Relaxed structures from a DFT study of the reaction As4(g) → As4* (adsorption of a growth species) on clean GaP(001)-2×4 with mixed dimers

They can include metastable forms, forms that only their symmetry keeps from distorting, and reference structures, such as a clean host or a free molecule. Many lattices were held, and may come from another functional. Learned potentials proposed many of the starting structures, and made any amorphous part.

A slab (4 As, 50 Ga, 24 H and 50 P atoms), relaxed in r2SCAN+rVV10 with the first 56 atoms held:
128
Lattice="15.3776 0 0 0 15.3776 0 0 0 25" pbc="T T F"
H 0.835 0 6
H 3.01 0 6
H 6.854 0 6
H 8.524 0 6
H 10.698 0 6
H 14.543 0 6
H 3.01 3.844 6
H 4.679 3.844 6
H 6.854 3.844 6
H 10.698 3.844 6
H 12.368 3.844 6
H 14.543 3.844 6
H 0.835 7.689 6
H 3.01 7.689 6
H 6.854 7.689 6
H 8.524 7.689 6
H 10.698 7.689 6
H 14.543 7.689 6
H 3.01 11.533 6
H 4.679 11.533 6
H 6.854 11.533 6
H 10.698 11.533 6
H 12.368 11.533 6
H 14.543 11.533 6
P 1.922 0 6.929
P 5.767 0 6.929
P 9.611 0 6.929
P 13.455 0 6.929
P 1.922 3.844 6.929
P 5.767 3.844 6.929
P 9.611 3.844 6.929
P 13.455 3.844 6.929
P 1.922 7.689 6.929
P 5.767 7.689 6.929
P 9.611 7.689 6.929
P 13.455 7.689 6.929
P 1.922 11.533 6.929
P 5.767 11.533 6.929
P 9.611 11.533 6.929
P 13.455 11.533 6.929
Ga 1.922 1.922 8.288
Ga 5.767 1.922 8.288
Ga 9.611 1.922 8.288
Ga 13.455 1.922 8.288
Ga 1.922 5.767 8.288
Ga 5.767 5.767 8.288
Ga 9.611 5.767 8.288
Ga 13.455 5.767 8.288
Ga 1.922 9.611 8.288
Ga 5.767 9.611 8.288
Ga 9.611 9.611 8.288
Ga 13.455 9.611 8.288
Ga 1.922 13.455 8.288
Ga 5.767 13.455 8.288
Ga 9.611 13.455 8.288
Ga 13.455 13.455 8.288
P 3.852 1.91 9.616
P 11.559 1.909 9.616
P 7.706 1.98 9.634
P 7.705 5.72 9.604
P 3.853 5.774 9.621
P 11.559 5.778 9.623
P 3.853 9.601 9.617
P 11.558 9.6 9.616
P 7.706 9.656 9.634
P 7.705 13.408 9.605
P 3.851 13.459 9.628
P 11.561 13.465 9.63
P 0.02 1.957 9.726
P 0.02 5.739 9.737
P 0.02 9.649 9.728
P 0.02 13.428 9.739
Ga 3.911 7.692 10.944
Ga 7.735 7.67 10.899
Ga 11.657 7.696 10.949
Ga 7.739 15.368 10.889
Ga 3.91 0.003 10.95
Ga 11.662 0.007 10.958
Ga 3.913 3.837 10.981
Ga 11.533 3.837 10.978
Ga 7.766 3.874 11.042
Ga 3.913 11.52 10.995
Ga 11.529 11.523 10.988
Ga 7.765 11.551 11.033
Ga 0.041 0.01 11.118
Ga 0.042 7.703 11.114
Ga 0.079 3.84 11.187
Ga 0.08 11.533 11.195
P 5.828 7.635 12.237
P 9.688 7.636 12.195
P 5.837 15.332 12.23
P 9.684 15.334 12.191
P 5.844 3.881 12.377
P 9.644 3.884 12.412
P 5.855 11.561 12.378
P 9.632 11.562 12.412
P 2.059 0.033 12.503
P 2.09 3.812 12.54
P 13.395 3.811 12.495
P 2.071 7.726 12.478
P 13.445 7.731 12.529
P 13.399 11.503 12.528
P 13.459 0.038 12.558
P 2.085 11.504 12.578
Ga 3.11 13.486 13.41
Ga 12.39 13.475 13.409
Ga 3.24 1.897 13.533
Ga 3.029 5.795 13.506
Ga 12.469 5.782 13.5
Ga 3.249 9.581 13.546
Ga 9.554 1.838 13.608
Ga 5.93 1.853 13.615
Ga 12.255 1.914 13.554
Ga 5.939 9.535 13.618
Ga 9.552 9.518 13.609
Ga 12.245 9.597 13.554
Ga 5.599 5.815 13.817
Ga 9.905 5.838 13.811
Ga 5.622 13.505 13.81
Ga 9.879 13.525 13.802
Ga 7.751 6.771 14.732
Ga 7.749 14.476 14.728
P 7.747 1.444 15.113
P 7.75 9.12 15.117
As 0.092 6.862 15.206
As 14.235 4.851 15.837
As 1.304 4.841 15.859
As 0.071 6.134 17.532

A slab (4 As, 50 Ga, 24 H and 50 P atoms), relaxed in r2SCAN+rVV10 with the first 56 atoms held:
128
Lattice="15.3776 0 0 0 15.3776 0 0 0 25" pbc="T T F"
H 0.835 0 6
H 3.01 0 6
H 6.854 0 6
H 8.524 0 6
H 10.698 0 6
H 14.543 0 6
H 3.01 3.844 6
H 4.679 3.844 6
H 6.854 3.844 6
H 10.698 3.844 6
H 12.368 3.844 6
H 14.543 3.844 6
H 0.835 7.689 6
H 3.01 7.689 6
H 6.854 7.689 6
H 8.524 7.689 6
H 10.698 7.689 6
H 14.543 7.689 6
H 3.01 11.533 6
H 4.679 11.533 6
H 6.854 11.533 6
H 10.698 11.533 6
H 12.368 11.533 6
H 14.543 11.533 6
P 1.922 0 6.929
P 5.767 0 6.929
P 9.611 0 6.929
P 13.455 0 6.929
P 1.922 3.844 6.929
P 5.767 3.844 6.929
P 9.611 3.844 6.929
P 13.455 3.844 6.929
P 1.922 7.689 6.929
P 5.767 7.689 6.929
P 9.611 7.689 6.929
P 13.455 7.689 6.929
P 1.922 11.533 6.929
P 5.767 11.533 6.929
P 9.611 11.533 6.929
P 13.455 11.533 6.929
Ga 1.922 1.922 8.288
Ga 5.767 1.922 8.288
Ga 9.611 1.922 8.288
Ga 13.455 1.922 8.288
Ga 1.922 5.767 8.288
Ga 5.767 5.767 8.288
Ga 9.611 5.767 8.288
Ga 13.455 5.767 8.288
Ga 1.922 9.611 8.288
Ga 5.767 9.611 8.288
Ga 9.611 9.611 8.288
Ga 13.455 9.611 8.288
Ga 1.922 13.455 8.288
Ga 5.767 13.455 8.288
Ga 9.611 13.455 8.288
Ga 13.455 13.455 8.288
P 3.851 1.91 9.616
P 11.559 1.91 9.616
P 7.705 1.982 9.632
P 7.704 5.722 9.604
P 3.852 5.773 9.623
P 11.559 5.778 9.624
P 3.852 9.6 9.617
P 11.559 9.6 9.616
P 7.706 9.657 9.632
P 7.704 13.407 9.604
P 3.85 13.458 9.628
P 11.561 13.466 9.63
P 0.019 1.957 9.727
P 0.02 5.74 9.738
P 0.02 9.651 9.726
P 0.02 13.428 9.739
Ga 3.908 0.002 10.95
Ga 3.908 7.691 10.946
Ga 7.737 7.673 10.899
Ga 7.738 15.369 10.884
Ga 11.664 0.009 10.958
Ga 3.916 3.836 10.982
Ga 11.529 3.838 10.977
Ga 7.765 3.877 11.041
Ga 11.662 7.695 10.951
Ga 3.913 11.518 10.995
Ga 7.764 11.55 11.032
Ga 11.531 11.522 10.987
Ga 0.038 0.011 11.119
Ga 0.044 7.705 11.114
Ga 0.077 3.841 11.189
Ga 0.079 11.533 11.193
P 5.827 7.64 12.236
P 9.691 7.641 12.194
P 5.837 15.333 12.225
P 9.682 15.337 12.186
P 5.845 3.883 12.379
P 9.642 3.889 12.413
P 5.853 11.561 12.378
P 9.633 11.564 12.409
P 2.056 0.035 12.502
P 13.385 3.815 12.502
P 2.064 7.735 12.477
P 13.454 7.738 12.523
P 13.399 11.507 12.526
P 13.457 0.042 12.561
P 2.093 3.817 12.551
P 2.083 11.508 12.576
Ga 3.108 13.489 13.408
Ga 12.387 13.477 13.406
Ga 3.245 1.896 13.53
Ga 3.034 5.808 13.497
Ga 12.477 5.796 13.507
Ga 9.541 1.841 13.601
Ga 5.927 1.853 13.613
Ga 12.241 1.915 13.561
Ga 5.936 9.537 13.622
Ga 9.55 9.522 13.608
Ga 3.24 9.586 13.554
Ga 12.254 9.599 13.557
Ga 5.602 5.821 13.816
Ga 9.91 5.843 13.811
Ga 5.619 13.508 13.803
Ga 9.876 13.528 13.796
Ga 7.755 6.773 14.731
Ga 7.745 14.475 14.725
P 7.741 1.442 15.111
P 7.75 9.122 15.117
As 15.372 4.818 15.15
As 1.19 6.82 15.865
As 14.12 6.792 15.884
As 15.371 5.455 17.506

A slab (4 As, 50 Ga, 24 H and 50 P atoms), relaxed in r2SCAN+rVV10 with the first 56 atoms held:
128
Lattice="15.3776 0 0 0 15.3776 0 0 0 25" pbc="T T F"
H 0.835 0 6
H 3.01 0 6
H 6.854 0 6
H 8.524 0 6
H 10.698 0 6
H 14.543 0 6
H 3.01 3.844 6
H 4.679 3.844 6
H 6.854 3.844 6
H 10.698 3.844 6
H 12.368 3.844 6
H 14.543 3.844 6
H 0.835 7.689 6
H 3.01 7.689 6
H 6.854 7.689 6
H 8.524 7.689 6
H 10.698 7.689 6
H 14.543 7.689 6
H 3.01 11.533 6
H 4.679 11.533 6
H 6.854 11.533 6
H 10.698 11.533 6
H 12.368 11.533 6
H 14.543 11.533 6
P 1.922 0 6.929
P 5.767 0 6.929
P 9.611 0 6.929
P 13.455 0 6.929
P 1.922 3.844 6.929
P 5.767 3.844 6.929
P 9.611 3.844 6.929
P 13.455 3.844 6.929
P 1.922 7.689 6.929
P 5.767 7.689 6.929
P 9.611 7.689 6.929
P 13.455 7.689 6.929
P 1.922 11.533 6.929
P 5.767 11.533 6.929
P 9.611 11.533 6.929
P 13.455 11.533 6.929
Ga 1.922 1.922 8.288
Ga 5.767 1.922 8.288
Ga 9.611 1.922 8.288
Ga 13.455 1.922 8.288
Ga 1.922 5.767 8.288
Ga 5.767 5.767 8.288
Ga 9.611 5.767 8.288
Ga 13.455 5.767 8.288
Ga 1.922 9.611 8.288
Ga 5.767 9.611 8.288
Ga 9.611 9.611 8.288
Ga 13.455 9.611 8.288
Ga 1.922 13.455 8.288
Ga 5.767 13.455 8.288
Ga 9.611 13.455 8.288
Ga 13.455 13.455 8.288
P 3.851 1.909 9.617
P 11.558 1.905 9.613
P 7.705 1.981 9.632
P 7.704 5.722 9.604
P 3.851 5.773 9.624
P 11.559 5.776 9.621
P 3.852 9.599 9.619
P 11.559 9.597 9.616
P 7.706 9.658 9.632
P 7.705 13.407 9.604
P 3.851 13.458 9.629
P 11.561 13.463 9.629
P 0.02 1.956 9.727
P 0.021 5.739 9.737
P 0.021 9.649 9.728
P 0.02 13.427 9.739
Ga 7.738 7.673 10.897
Ga 7.739 15.368 10.884
Ga 3.909 0.002 10.951
Ga 11.665 0.005 10.958
Ga 3.916 3.835 10.984
Ga 11.526 3.834 10.97
Ga 7.765 3.875 11.039
Ga 3.907 7.691 10.95
Ga 11.665 7.691 10.951
Ga 3.914 11.518 10.996
Ga 11.531 11.52 10.986
Ga 7.766 11.55 11.033
Ga 0.04 0.009 11.12
Ga 0.05 7.701 11.117
Ga 0.079 3.84 11.187
Ga 0.08 11.532 11.194
P 5.829 7.64 12.236
P 9.692 7.638 12.191
P 5.838 15.334 12.227
P 9.682 15.334 12.185
P 5.847 3.884 12.378
P 9.642 3.887 12.409
P 5.855 11.563 12.379
P 9.635 11.562 12.409
P 2.057 0.034 12.505
P 13.38 3.807 12.489
P 2.065 7.725 12.489
P 13.456 7.724 12.525
P 13.4 11.502 12.525
P 13.459 0.035 12.559
P 2.095 3.813 12.554
P 2.085 11.503 12.578
Ga 3.107 13.485 13.409
Ga 12.388 13.471 13.408
Ga 3.249 1.892 13.538
Ga 12.242 1.908 13.548
Ga 3.053 5.796 13.492
Ga 12.476 5.78 13.51
Ga 12.262 9.587 13.549
Ga 9.547 1.84 13.598
Ga 5.934 1.854 13.613
Ga 5.947 9.538 13.62
Ga 9.563 9.518 13.608
Ga 3.246 9.581 13.557
Ga 5.612 5.821 13.817
Ga 9.913 5.84 13.807
Ga 5.618 13.51 13.807
Ga 9.876 13.526 13.796
Ga 7.763 6.772 14.731
Ga 7.747 14.476 14.727
P 7.749 1.444 15.111
As 15.316 4.696 15.146
P 7.76 9.121 15.115
As 14.026 6.644 15.898
As 1.095 6.707 15.886
As 15.287 5.302 17.506

A slab (4 As, 50 Ga, 24 H and 50 P atoms), relaxed in r2SCAN+rVV10 with the first 56 atoms held:
128
Lattice="15.3776 0 0 0 15.3776 0 0 0 25" pbc="T T F"
H 0.835 0 6
H 3.01 0 6
H 6.854 0 6
H 8.524 0 6
H 10.698 0 6
H 14.543 0 6
H 3.01 3.844 6
H 4.679 3.844 6
H 6.854 3.844 6
H 10.698 3.844 6
H 12.368 3.844 6
H 14.543 3.844 6
H 0.835 7.689 6
H 3.01 7.689 6
H 6.854 7.689 6
H 8.524 7.689 6
H 10.698 7.689 6
H 14.543 7.689 6
H 3.01 11.533 6
H 4.679 11.533 6
H 6.854 11.533 6
H 10.698 11.533 6
H 12.368 11.533 6
H 14.543 11.533 6
P 1.922 0 6.929
P 5.767 0 6.929
P 9.611 0 6.929
P 13.455 0 6.929
P 1.922 3.844 6.929
P 5.767 3.844 6.929
P 9.611 3.844 6.929
P 13.455 3.844 6.929
P 1.922 7.689 6.929
P 5.767 7.689 6.929
P 9.611 7.689 6.929
P 13.455 7.689 6.929
P 1.922 11.533 6.929
P 5.767 11.533 6.929
P 9.611 11.533 6.929
P 13.455 11.533 6.929
Ga 1.922 1.922 8.288
Ga 5.767 1.922 8.288
Ga 9.611 1.922 8.288
Ga 13.455 1.922 8.288
Ga 1.922 5.767 8.288
Ga 5.767 5.767 8.288
Ga 9.611 5.767 8.288
Ga 13.455 5.767 8.288
Ga 1.922 9.611 8.288
Ga 5.767 9.611 8.288
Ga 9.611 9.611 8.288
Ga 13.455 9.611 8.288
Ga 1.922 13.455 8.288
Ga 5.767 13.455 8.288
Ga 9.611 13.455 8.288
Ga 13.455 13.455 8.288
P 3.85 1.91 9.619
P 11.561 1.909 9.62
P 7.705 1.972 9.629
P 7.705 5.727 9.609
P 3.853 5.772 9.624
P 11.558 5.776 9.626
P 3.851 9.598 9.615
P 11.559 9.598 9.615
P 7.705 9.66 9.632
P 7.704 13.401 9.608
P 3.853 13.459 9.624
P 11.559 13.465 9.626
P 0.02 1.959 9.728
P 0.02 5.737 9.736
P 0.02 9.646 9.729
P 0.02 13.43 9.735
Ga 3.909 -0.001 10.95
Ga 3.912 7.692 10.946
Ga 7.734 7.684 10.905
Ga 7.738 15.362 10.886
Ga 11.665 0.005 10.958
Ga 3.914 3.835 10.989
Ga 11.531 3.835 10.986
Ga 7.764 3.866 11.029
Ga 11.653 7.697 10.952
Ga 3.912 11.517 10.988
Ga 7.763 11.544 11.043
Ga 11.532 11.52 10.982
Ga 0.04 0.012 11.117
Ga 0.041 7.694 11.117
Ga 0.079 3.843 11.192
Ga 0.078 11.537 11.188
P 5.824 7.645 12.244
P 9.688 7.65 12.202
P 5.837 15.326 12.228
P 9.684 15.33 12.186
P 5.854 3.873 12.372
P 9.632 3.876 12.406
P 5.843 11.555 12.384
P 9.642 11.562 12.417
P 2.057 0.036 12.501
P 13.398 3.814 12.526
P 2.071 7.726 12.48
P 13.443 7.722 12.531
P 2.087 11.515 12.546
P 13.396 11.507 12.499
P 13.46 0.041 12.558
P 2.084 3.819 12.571
Ga 3.103 5.8 13.41
Ga 12.39 5.783 13.408
Ga 3.099 13.488 13.41
Ga 12.403 13.472 13.405
Ga 3.25 1.895 13.528
Ga 5.929 1.847 13.612
Ga 9.545 1.833 13.602
Ga 12.238 1.911 13.554
Ga 5.916 9.537 13.635
Ga 9.546 9.527 13.62
Ga 3.154 9.597 13.654
Ga 12.327 9.604 13.655
Ga 5.616 5.809 13.811
Ga 9.879 5.834 13.802
Ga 5.617 13.503 13.809
Ga 9.889 13.527 13.801
Ga 7.745 6.778 14.73
Ga 7.75 14.469 14.727
P 7.744 1.437 15.111
P 7.74 9.121 15.123
As 0.09 8.532 15.159
As 1.332 10.505 15.896
As 14.249 10.523 15.865
As 0.074 9.168 17.514

A slab (4 As, 50 Ga, 24 H and 50 P atoms), relaxed in r2SCAN+rVV10 with the first 56 atoms held:
128
Lattice="15.3776 0 0 0 15.3776 0 0 0 25" pbc="T T F"
H 0.835 0 6
H 3.01 0 6
H 6.854 0 6
H 8.524 0 6
H 10.698 0 6
H 14.543 0 6
H 3.01 3.844 6
H 4.679 3.844 6
H 6.854 3.844 6
H 10.698 3.844 6
H 12.368 3.844 6
H 14.543 3.844 6
H 0.835 7.689 6
H 3.01 7.689 6
H 6.854 7.689 6
H 8.524 7.689 6
H 10.698 7.689 6
H 14.543 7.689 6
H 3.01 11.533 6
H 4.679 11.533 6
H 6.854 11.533 6
H 10.698 11.533 6
H 12.368 11.533 6
H 14.543 11.533 6
P 1.922 0 6.929
P 5.767 0 6.929
P 9.611 0 6.929
P 13.455 0 6.929
P 1.922 3.844 6.929
P 5.767 3.844 6.929
P 9.611 3.844 6.929
P 13.455 3.844 6.929
P 1.922 7.689 6.929
P 5.767 7.689 6.929
P 9.611 7.689 6.929
P 13.455 7.689 6.929
P 1.922 11.533 6.929
P 5.767 11.533 6.929
P 9.611 11.533 6.929
P 13.455 11.533 6.929
Ga 1.922 1.922 8.288
Ga 5.767 1.922 8.288
Ga 9.611 1.922 8.288
Ga 13.455 1.922 8.288
Ga 1.922 5.767 8.288
Ga 5.767 5.767 8.288
Ga 9.611 5.767 8.288
Ga 13.455 5.767 8.288
Ga 1.922 9.611 8.288
Ga 5.767 9.611 8.288
Ga 9.611 9.611 8.288
Ga 13.455 9.611 8.288
Ga 1.922 13.455 8.288
Ga 5.767 13.455 8.288
Ga 9.611 13.455 8.288
Ga 13.455 13.455 8.288
P 3.85 1.912 9.62
P 11.561 1.91 9.619
P 7.705 1.975 9.629
P 7.705 5.727 9.609
P 3.853 5.774 9.625
P 11.558 5.777 9.626
P 3.852 9.599 9.615
P 11.559 9.598 9.616
P 7.706 9.66 9.632
P 7.704 13.401 9.607
P 3.853 13.461 9.623
P 11.559 13.465 9.627
P 0.02 1.959 9.728
P 0.021 5.735 9.735
P 0.021 9.645 9.729
P 0.02 13.43 9.735
Ga 3.909 0.001 10.949
Ga 3.91 7.695 10.948
Ga 7.739 7.684 10.905
Ga 7.738 15.364 10.884
Ga 11.665 0.005 10.957
Ga 3.915 3.837 10.99
Ga 11.53 3.836 10.985
Ga 7.764 3.869 11.032
Ga 11.664 7.697 10.954
Ga 3.918 11.52 10.984
Ga 7.765 11.544 11.043
Ga 11.53 11.519 10.982
Ga 0.039 0.012 11.118
Ga 0.049 7.692 11.116
Ga 0.079 3.843 11.193
Ga 0.079 11.536 11.188
P 5.827 7.646 12.242
P 9.695 7.647 12.2
P 5.837 15.33 12.225
P 9.682 15.332 12.185
P 5.853 3.877 12.375
P 9.633 3.879 12.408
P 5.846 11.558 12.385
P 9.643 11.559 12.417
P 2.056 0.037 12.501
P 13.398 3.811 12.524
P 2.066 7.725 12.478
P 13.458 7.716 12.527
P 2.097 11.514 12.547
P 13.392 11.506 12.505
P 13.458 0.039 12.559
P 2.084 3.82 12.571
Ga 3.099 5.802 13.412
Ga 12.402 5.784 13.408
Ga 3.104 13.491 13.408
Ga 12.393 13.473 13.406
Ga 3.249 1.896 13.528
Ga 5.928 1.85 13.614
Ga 9.544 1.834 13.601
Ga 12.237 1.91 13.554
Ga 5.928 9.539 13.631
Ga 9.562 9.522 13.621
Ga 3.158 9.589 13.655
Ga 12.342 9.591 13.655
Ga 5.616 5.815 13.814
Ga 9.888 5.836 13.805
Ga 5.617 13.507 13.805
Ga 9.881 13.526 13.797
Ga 7.751 6.778 14.731
Ga 7.747 14.471 14.725
P 7.744 1.438 15.111
P 7.751 9.122 15.12
As 0.071 10.648 15.152
As 1.304 8.663 15.864
As 14.22 8.669 15.883
As 0.091 10.012 17.507

A slab (4 As, 50 Ga, 24 H and 50 P atoms), relaxed in r2SCAN+rVV10 with the first 56 atoms held:
128
Lattice="15.3776 0 0 0 15.3776 0 0 0 25" pbc="T T F"
H 0.835 0 6
H 3.01 0 6
H 6.854 0 6
H 8.524 0 6
H 10.698 0 6
H 14.543 0 6
H 3.01 3.844 6
H 4.679 3.844 6
H 6.854 3.844 6
H 10.698 3.844 6
H 12.368 3.844 6
H 14.543 3.844 6
H 0.835 7.689 6
H 3.01 7.689 6
H 6.854 7.689 6
H 8.524 7.689 6
H 10.698 7.689 6
H 14.543 7.689 6
H 3.01 11.533 6
H 4.679 11.533 6
H 6.854 11.533 6
H 10.698 11.533 6
H 12.368 11.533 6
H 14.543 11.533 6
P 1.922 0 6.929
P 5.767 0 6.929
P 9.611 0 6.929
P 13.455 0 6.929
P 1.922 3.844 6.929
P 5.767 3.844 6.929
P 9.611 3.844 6.929
P 13.455 3.844 6.929
P 1.922 7.689 6.929
P 5.767 7.689 6.929
P 9.611 7.689 6.929
P 13.455 7.689 6.929
P 1.922 11.533 6.929
P 5.767 11.533 6.929
P 9.611 11.533 6.929
P 13.455 11.533 6.929
Ga 1.922 1.922 8.288
Ga 5.767 1.922 8.288
Ga 9.611 1.922 8.288
Ga 13.455 1.922 8.288
Ga 1.922 5.767 8.288
Ga 5.767 5.767 8.288
Ga 9.611 5.767 8.288
Ga 13.455 5.767 8.288
Ga 1.922 9.611 8.288
Ga 5.767 9.611 8.288
Ga 9.611 9.611 8.288
Ga 13.455 9.611 8.288
Ga 1.922 13.455 8.288
Ga 5.767 13.455 8.288
Ga 9.611 13.455 8.288
Ga 13.455 13.455 8.288
P 3.85 1.911 9.621
P 11.562 1.914 9.622
P 7.706 1.975 9.629
P 7.704 5.719 9.603
P 3.851 5.773 9.628
P 11.557 5.767 9.619
P 3.85 9.599 9.619
P 11.556 9.606 9.609
P 7.705 9.66 9.628
P 7.705 13.405 9.604
P 3.851 13.458 9.629
P 11.563 13.463 9.632
P 0.02 1.961 9.732
P 0.022 5.736 9.738
P 0.023 9.651 9.727
P 0.021 13.429 9.74
Ga 7.735 7.676 10.889
Ga 11.642 7.693 10.922
Ga 7.74 15.365 10.885
Ga 3.91 0.002 10.951
Ga 11.666 0.008 10.957
Ga 3.915 3.835 10.995
Ga 11.538 3.839 10.997
Ga 7.77 3.866 11.032
Ga 3.909 7.693 10.953
Ga 3.915 11.518 10.996
Ga 7.771 11.549 11.032
Ga 11.536 11.519 10.993
Ga 0.042 0.012 11.12
Ga 0.051 7.7 11.108
Ga 0.078 3.845 11.203
Ga 0.081 11.533 11.197
P 5.836 7.642 12.234
P 9.683 7.64 12.182
P 5.84 15.329 12.227
P 9.684 15.333 12.186
P 5.858 3.873 12.374
P 9.639 3.88 12.411
P 5.859 11.56 12.375
P 9.639 11.561 12.411
P 2.06 0.034 12.505
P 13.395 3.824 12.538
P 2.062 7.725 12.506
P 13.429 7.728 12.471
P 13.406 11.498 12.535
P 13.46 0.042 12.559
P 2.088 3.822 12.582
P 2.087 11.503 12.58
Ga 3.121 5.801 13.421
Ga 3.116 13.485 13.408
Ga 12.397 13.474 13.405
Ga 3.252 1.893 13.537
Ga 12.46 5.812 13.505
Ga 5.934 1.847 13.616
Ga 9.55 1.835 13.605
Ga 12.244 1.914 13.56
Ga 5.954 9.538 13.62
Ga 9.574 9.515 13.605
Ga 3.253 9.584 13.562
Ga 12.279 9.568 13.569
Ga 5.641 5.814 13.809
Ga 9.911 5.84 13.791
Ga 5.628 13.503 13.805
Ga 9.888 13.526 13.797
Ga 7.776 6.779 14.728
Ga 7.756 14.469 14.726
P 7.748 1.436 15.114
P 7.768 9.124 15.115
As 15.118 6.153 15.184
As 14.96 8.507 15.669
As 13.05 7.079 16.173
As 15.082 6.897 17.512

A slab (4 As, 50 Ga, 24 H and 50 P atoms), relaxed in r2SCAN+rVV10 with the first 56 atoms held:
128
Lattice="15.3776 0 0 0 15.3776 0 0 0 25" pbc="T T F"
H 0.835 0 6
H 3.01 0 6
H 6.854 0 6
H 8.524 0 6
H 10.698 0 6
H 14.543 0 6
H 3.01 3.844 6
H 4.679 3.844 6
H 6.854 3.844 6
H 10.698 3.844 6
H 12.368 3.844 6
H 14.543 3.844 6
H 0.835 7.689 6
H 3.01 7.689 6
H 6.854 7.689 6
H 8.524 7.689 6
H 10.698 7.689 6
H 14.543 7.689 6
H 3.01 11.533 6
H 4.679 11.533 6
H 6.854 11.533 6
H 10.698 11.533 6
H 12.368 11.533 6
H 14.543 11.533 6
P 1.922 0 6.929
P 5.767 0 6.929
P 9.611 0 6.929
P 13.455 0 6.929
P 1.922 3.844 6.929
P 5.767 3.844 6.929
P 9.611 3.844 6.929
P 13.455 3.844 6.929
P 1.922 7.689 6.929
P 5.767 7.689 6.929
P 9.611 7.689 6.929
P 13.455 7.689 6.929
P 1.922 11.533 6.929
P 5.767 11.533 6.929
P 9.611 11.533 6.929
P 13.455 11.533 6.929
Ga 1.922 1.922 8.288
Ga 5.767 1.922 8.288
Ga 9.611 1.922 8.288
Ga 13.455 1.922 8.288
Ga 1.922 5.767 8.288
Ga 5.767 5.767 8.288
Ga 9.611 5.767 8.288
Ga 13.455 5.767 8.288
Ga 1.922 9.611 8.288
Ga 5.767 9.611 8.288
Ga 9.611 9.611 8.288
Ga 13.455 9.611 8.288
Ga 1.922 13.455 8.288
Ga 5.767 13.455 8.288
Ga 9.611 13.455 8.288
Ga 13.455 13.455 8.288
P 3.85 1.909 9.619
P 11.561 1.909 9.619
P 7.705 1.967 9.624
P 7.705 5.719 9.6
P 3.851 5.775 9.627
P 11.561 5.78 9.627
P 3.848 9.6 9.618
P 11.562 9.6 9.618
P 7.705 9.663 9.625
P 7.704 13.405 9.603
P 3.852 13.457 9.629
P 11.561 13.464 9.629
P 0.021 1.959 9.73
P 0.021 5.74 9.74
P 0.021 9.644 9.732
P 0.021 13.427 9.74
Ga 7.738 7.678 10.882
Ga 7.737 15.362 10.885
Ga 3.912 -0.001 10.952
Ga 11.662 0.004 10.957
Ga 3.913 3.835 10.986
Ga 11.532 3.838 10.982
Ga 7.765 3.859 11.019
Ga 3.903 7.696 10.954
Ga 11.668 7.699 10.959
Ga 3.913 11.517 10.998
Ga 11.53 11.522 10.989
Ga 7.764 11.551 11.032
Ga 0.045 0.011 11.118
Ga 0.047 7.698 11.128
Ga 0.081 3.844 11.194
Ga 0.081 11.53 11.195
P 5.837 7.651 12.217
P 9.683 7.656 12.175
P 5.841 15.328 12.23
P 9.68 15.333 12.186
P 5.86 3.868 12.36
P 9.628 3.873 12.395
P 5.856 11.554 12.379
P 9.631 11.56 12.409
P 2.061 0.031 12.506
P 13.397 3.821 12.524
P 2.063 7.714 12.514
P 13.398 11.5 12.528
P 13.46 0.033 12.557
P 2.09 3.824 12.574
P 13.459 7.722 12.562
P 2.086 11.498 12.58
Ga 3.148 5.794 13.422
Ga 12.369 5.787 13.416
Ga 3.11 13.479 13.41
Ga 12.39 13.47 13.408
Ga 3.246 1.899 13.52
Ga 12.245 1.91 13.522
Ga 9.568 1.837 13.605
Ga 5.919 1.85 13.615
Ga 5.955 9.528 13.625
Ga 9.543 9.518 13.613
Ga 3.258 9.573 13.551
Ga 12.237 9.593 13.553
Ga 5.685 5.824 13.763
Ga 9.834 5.849 13.755
Ga 5.621 13.499 13.806
Ga 9.881 13.524 13.794
Ga 7.751 14.462 14.728
Ga 7.76 6.742 14.884
P 7.749 1.436 15.103
P 7.756 9.128 15.138
As 8.807 5.555 17.344
As 6.372 6.032 17.34
As 7.208 3.795 17.787
As 7.541 5.604 19.435
